Relaxed structures: amorphous Co75Y25

A learned potential made each cell by melting and quenching, and DFT then relaxed it at 0 K.

A cell of the glass, with its volume free (Co75Y25), relaxed in r2SCAN:
100
Lattice="11.6006 0 0 0 11.6006 0 0 0 11.6006" pbc="T T T"
Co 7.355 1.039 0.071
Co 6.3 3.123 0.056
Co 8.53 10.581 0.343
Co 7.505 6.748 0.442
Y 2.435 3.108 0.493
Co 8.759 2.919 0.601
Co 0.459 5.269 0.652
Y 11.524 10.165 0.956
Co 11.024 3.006 1.122
Co 9.351 8.41 1.126
Co 2.435 0.178 1.248
Y 2.326 7.396 1.226
Co 9.763 5.007 1.266
Co 5.153 1.172 1.42
Co 9.402 0.841 1.598
Co 7.116 8.937 1.648
Co 7.361 4.643 1.744
Co 5.097 3.658 1.97
Co 11.056 7.031 1.992
Co 6.993 11.373 2.078
Co 0.579 1.392 2.265
Co 7.145 2.158 2.278
Co 3.339 4.995 2.3
Co 8.619 6.688 2.52
Y 4.412 10.166 2.474
Y 5.593 6.732 2.613
Co 8.94 10.152 2.647
Co 1.414 10.878 3.242
Y 0.901 4.365 3.314
Y 3.305 1.892 3.401
Co 10.673 0.066 3.464
Y 9.419 3.114 3.522
Co 10.663 8.817 3.485
Co 8.335 0.571 3.879
Co 5.866 0.809 3.928
Co 6.292 3.652 3.926
Co 6.943 10.258 4.242
Co 7.43 5.795 4.297
Co 8.22 8.247 4.252
Y 1.726 7.988 4.489
Co 0.666 1.391 4.716
Y 10.294 6.273 4.858
Y 3.859 4.829 4.982
Co 9.325 10.302 4.983
Co 0.045 10.456 5.201
Co 7.385 2.179 5.314
Y 5.473 8.186 5.632
Y 2.908 11.038 5.617
Co 10.048 0.917 5.721
Co 4.959 2.128 5.664
Co 1.294 5.49 5.911
Co 2.353 2.429 6.126
Co 5.728 11.305 6.108
Co 10.302 8.549 6.191
Co 7.942 0.191 6.342
Co 8.002 7.157 6.32
Co 7.747 9.497 6.555
Y 11.028 3.456 6.662
Y 6.908 4.528 6.65
Co 0.486 0.478 6.909
Co 0.749 7.408 7.008
Co 2.872 8.624 7.069
Co 0.845 9.723 7.263
Co 10.064 10.59 7.363
Co 8.537 2.344 7.543
Co 4.125 0.732 7.552
Co 4.199 3.145 7.597
Co 6.28 1.752 7.667
Co 1.95 4.206 7.7
Co 9.762 6.458 7.721
Y 3.565 6.187 8.026
Co 8.661 8.598 8.406
Co 10.264 1.092 8.458
Co 0.33 5.736 8.472
Co 10.916 8.496 8.516
Co 2.592 10.873 8.492
Co 8.813 4.552 8.656
Y 5.038 9.554 8.743
Y 1.692 1.804 8.892
Y 6.959 6.677 9.093
Y 7.808 11.312 9.118
Co 5.897 3.611 9.284
Co 0.011 10.927 9.335
Co 3.536 3.899 9.639
Co 7.984 2.516 9.826
Y 1.723 8.373 9.763
Y 10.773 3.556 10.114
Co 9.856 9.663 10.235
Y 4.664 1.103 10.265
Co 1.674 5.296 10.283
Y 10.131 6.812 10.614
Co 7.66 8.762 10.742
Co 1.971 11.205 10.685
Co 9.843 0.83 10.793
Co 7.898 4.696 10.906
Y 4.774 5.548 11.323
Co 3.779 9.921 11.316
Co 0.414 1.1 11.514
Co 5.457 8.307 11.578
Co 6.099 10.553 11.553

A cell of the glass, with its volume free (Co75Y25), relaxed in r2SCAN:
100
Lattice="11.5942 0 0 0 11.5942 0 0 0 11.5942" pbc="T T T"
Co 8.913 7.556 0.077
Co 1.775 5.23 0.154
Co 7.215 5.453 0.442
Co 11.092 6.489 0.397
Co 0.288 10.612 0.611
Co 3.052 10.523 0.67
Y 1.678 7.983 1.066
Y 5.886 2.823 1.19
Co 3.163 3.561 1.296
Co 11.294 4.341 1.329
Co 8.28 1.083 1.398
Y 4.562 5.954 1.492
Co 8.773 3.601 1.576
Co 7.321 9.702 1.635
Co 4.076 0.566 1.836
Co 9.259 5.957 1.839
Co 10.379 0.178 1.872
Y 1.431 1.623 1.97
Co 7.262 7.294 1.983
Y 10.128 8.774 2.383
Co 1.757 5.464 2.482
Co 1.604 10.418 2.467
Y 4.629 9.198 2.621
Co 6.18 0.035 2.686
Co 10.329 2.32 2.666
Co 7.202 5.006 2.839
Co 11.22 6.162 3.145
Co 8.456 11.057 3.275
Co 4.642 2.064 3.509
Co 2.926 3.771 3.579
Co 0.261 3.895 3.615
Co 9.561 4.551 3.702
Co 7.134 8.816 3.752
Y 7.774 2.096 4.007
Co 5.17 4.369 3.973
Co 5.9 6.694 4.008
Co 8.492 6.799 3.983
Co 3.525 6.196 4.402
Y 1.566 8.554 4.537
Y 11.256 11.579 4.508
Y 3.128 0.087 4.703
Co 1.476 2.276 4.707
Co 1.272 5.704 4.804
Co 9.087 9.184 4.932
Co 4.669 8.205 5.38
Y 6.266 10.614 5.58
Co 5.24 2.63 5.736
Co 8.804 11.307 5.738
Y 7.336 4.876 5.755
Co 7.174 7.681 5.86
Y 10.771 3.191 6.012
Y 10.422 6.77 5.993
Co 4.849 5.971 6.364
Co 10.96 9.503 6.351
Y 2.712 3.878 6.527
Co 3.396 9.674 6.634
Co 1.316 1.339 6.775
Co 1.321 10.571 7.14
Co 8.599 9.293 7.174
Y 7.303 1.691 7.405
Y 2.265 7.146 7.369
Co 8.304 7.043 7.8
Co 5.233 3.471 7.911
Y 10.237 0.181 7.995
Y 4.123 0.493 8
Co 0.042 5.32 8.078
Co 6.45 5.783 8.161
Y 5.671 8.472 8.383
Co 11.108 8.755 8.547
Co 0.549 3.09 8.58
Co 4.201 5.388 8.633
Co 7.568 10.788 8.617
Y 9.086 4.239 8.72
Co 1.335 0.995 9.021
Co 3.096 2.69 9.107
Co 2.038 4.871 9.338
Co 8.766 8.671 9.402
Co 10.141 6.712 9.595
Y 2.366 9.549 9.631
Co 5.571 2.206 9.886
Co 0.822 6.937 9.946
Co 0.039 10.693 9.9
Co 7.617 1.06 9.991
Co 7.713 6.539 9.991
Co 6.315 4.378 10.091
Co 11.509 4.706 10.387
Co 5.388 6.49 10.422
Co 3.104 6.752 10.366
Co 3.972 4.188 10.757
Co 1.715 3.019 10.944
Co 11.024 8.656 10.922
Co 1.748 0.423 11.076
Y 10.634 2.002 11.077
Co 7.977 2.978 11.123
Y 9.014 10.587 11.235
Co 3.692 1.616 11.305
Co 9.378 4.962 11.281
Co 4.308 8.504 11.34
Y 5.686 11.092 11.26
Co 6.63 8.206 11.522

A cell of the glass, with its volume free (Co75Y25), relaxed in r2SCAN:
100
Lattice="11.5918 0 0 0 11.5918 0 0 0 11.5918" pbc="T T T"
Co 0.309 1.896 0.239
Co 4.342 5.834 0.202
Co 8.075 4.245 0.633
Co 0.598 7.541 0.993
Co 1.312 11.5 0.974
Co 4.88 1.553 1.073
Y 8.379 10.013 1.065
Co 5.753 3.776 1.151
Y 2.732 3.52 1.333
Co 10.365 0.606 1.485
Co 6.334 6.014 1.501
Co 3.641 11.146 1.477
Co 2.602 6.62 1.621
Y 4.969 8.652 1.617
Co 11.254 9.826 1.692
Y 7.663 1.575 1.769
Co 2.143 9.149 1.751
Co 10.01 7.625 1.906
Co 9.976 3.304 2.112
Co 9.286 5.524 2.148
Co 7.669 7.509 2.586
Co 5.642 0.045 2.893
Co 3.21 1.076 3.069
Co 5.123 2.567 3.143
Y 0.485 1.9 3.282
Y 0.52 5.553 3.311
Co 1.465 10.728 3.27
Y 4.383 5.388 3.374
Co 6.916 9.559 3.414
Y 7.408 4.336 3.63
Co 9.242 9.228 3.566
Co 11.467 8.465 3.689
Co 10.652 11.142 3.655
Co 3.88 10.4 3.832
Co 9.248 1.844 4.146
Co 8.285 11.287 4.219
Co 3.038 3.004 4.395
Co 10.304 3.94 4.517
Y 2.397 8.288 4.611
Co 6.89 1.636 4.66
Y 9.136 6.873 4.928
Co 4.615 1.078 5.022
Co 6.079 10.866 5.147
Y 5.721 7.833 5.263
Co 5.345 3.353 5.42
Co 1.158 3.285 5.627
Co 0.157 7.068 5.659
Y 2.131 0.23 5.872
Co 7.911 9.453 5.859
Co 4.168 10.07 6.119
Co 6.183 5.332 6.296
Y 10.699 9.756 6.272
Co 11.347 4.887 6.476
Y 2.781 5.343 6.505
Y 10.729 1.744 6.658
Co 3.404 2.502 6.731
Y 8.512 4.026 6.731
Y 7.62 0.501 7.128
Co 4.694 0.588 7.338
Co 7.383 7.764 7.386
Co 3.599 8.242 7.403
Co 6.054 9.818 7.538
Co 1.146 7.755 7.572
Co 1.439 3.037 7.968
Co 4.918 6.123 8.043
Y 5.772 3.245 8.27
Y 10.083 6.787 8.353
Co 3.929 10.418 8.507
Co 7.147 5.875 8.652
Co 10.646 3.959 8.76
Co 0.959 5.249 8.837
Co 10.219 11.561 8.815
Co 3.509 1.818 8.991
Co 8.753 2.209 9.046
Co 2.877 6.698 9.134
Co 11.343 9.415 9.094
Co 2.262 8.995 9.198
Y 8.454 9.594 9.202
Co 3.366 4.426 9.278
Y 1.422 0.141 9.377
Co 11.05 1.994 9.669
Co 8.473 4.377 9.728
Y 5.281 8.105 9.783
Co 0.706 7.356 10.05
Co 1.693 3.096 10.311
Y 5.686 0.11 10.379
Co 6.131 4.911 10.6
Co 8.701 0.566 10.655
Co 7.034 2.584 10.809
Co 4.505 3.068 10.813
Co 3.26 10.188 11.037
Co 2.107 5.572 11.062
Co 10.672 10.952 11.085
Co 10.482 8.419 11.16
Co 0.983 9.52 11.243
Y 8.138 6.857 11.33
Co 2.755 7.883 11.267
Co 2.911 1.241 11.415
Y 11.048 4.951 11.44
Co 9.579 2.557 11.451

A cell of the glass, with its volume free (Co75Y25), relaxed in r2SCAN:
100
Lattice="11.614 0 0 0 11.614 0 0 0 11.614" pbc="T T T"
Y 9.549 8.598 0.055
Y 6.371 7.277 0.161
Co 9.386 11.333 0.412
Y 11.369 1.618 0.686
Co 11.54 4.503 0.735
Co 0.263 6.912 0.781
Co 2.518 1.67 0.914
Co 1.119 9.11 0.852
Co 7.167 10.26 0.895
Y 5.021 0.833 1.018
Co 2.079 5.444 1.141
Co 3.854 3.589 1.41
Co 8.051 1.226 1.515
Co 2.055 11.23 1.6
Y 8.918 5.23 1.703
Co 4.079 6.405 1.75
Y 4.247 9.243 1.757
Co 11.354 10.67 1.882
Co 5.668 4.723 2.06
Co 1.616 3.371 2.263
Co 6.606 2.725 2.523
Co 1.989 7.525 2.462
Co 7.637 8.503 2.476
Co 9.112 10.306 2.536
Co 0.276 5.361 2.89
Co 6.022 6.814 2.929
Co 9.969 0.808 3.01
Co 10.994 3.218 3.075
Co 8.794 2.732 3.245
Y 10.834 7.909 3.197
Co 1.639 9.746 3.328
Y 6.987 11.485 3.685
Co 7.369 4.573 3.754
Y 2.806 5.267 3.939
Y 1.197 1.078 4.015
Co 8.11 6.776 4.148
Y 4.439 2.423 4.191
Co 4.045 7.768 4.195
Co 11.072 10.467 4.254
Co 9.823 4.779 4.5
Co 6.268 8.587 4.501
Co 8.655 9.157 4.549
Co 0.59 3.841 4.982
Co 1.888 8.01 4.985
Y 4.087 10.431 5.041
Co 9.311 0.043 5.18
Co 10.452 2.126 5.214
Co 0.326 6.232 5.348
Y 5.765 5.747 5.438
Co 9.805 7.062 5.666
Y 7.777 2.591 5.831
Co 1.434 10.219 5.797
Co 11.332 8.778 5.991
Co 6.969 10.152 6.183
Co 2.59 3.557 6.275
Co 8.281 5.378 6.384
Co 7.646 7.855 6.409
Co 11.272 11.531 6.617
Co 10.215 4.097 6.723
Co 9.35 9.559 6.716
Co 5.288 8.491 6.804
Co 6.003 0.503 7.013
Co 0.416 2.46 7.093
Co 0.705 4.856 7.232
Y 3.177 6.349 7.205
Co 8.411 0.015 7.306
Y 2.698 0.758 7.428
Co 3.059 9.251 7.377
Co 0.879 7.442 7.457
Co 9.881 1.682 7.623
Y 5.138 3.141 7.929
Co 0.809 9.762 8.116
Co 4.882 10.475 8.183
Co 8.021 4.005 8.329
Y 9.877 6.987 8.383
Co 2.263 3.562 8.545
Y 6.454 6.504 8.533
Co 7.566 1.627 8.76
Co 10.267 10.082 8.782
Co 0.051 0.494 8.881
Y 7.427 9.798 9.033
Co 2.418 8.107 9.308
Co 5.38 0.729 9.592
Y 10.426 3.394 9.615
Co 4.598 8.538 9.57
Co 9.479 0.428 9.76
Co 1.502 1.876 9.8
Y 1.057 5.796 9.891
Co 8.255 5.395 10.206
Co 0.337 8.477 10.214
Co 3.728 2.165 10.38
Y 2.662 10.779 10.427
Y 4.072 5.095 10.686
Co 5.543 10.231 10.844
Co 7.388 0.408 10.867
Co 11.379 10.687 10.908
Co 10.21 5.945 11.07
Y 6.882 3.171 11.159
Co 1.794 3.524 11.324
Co 2.674 7.615 11.551
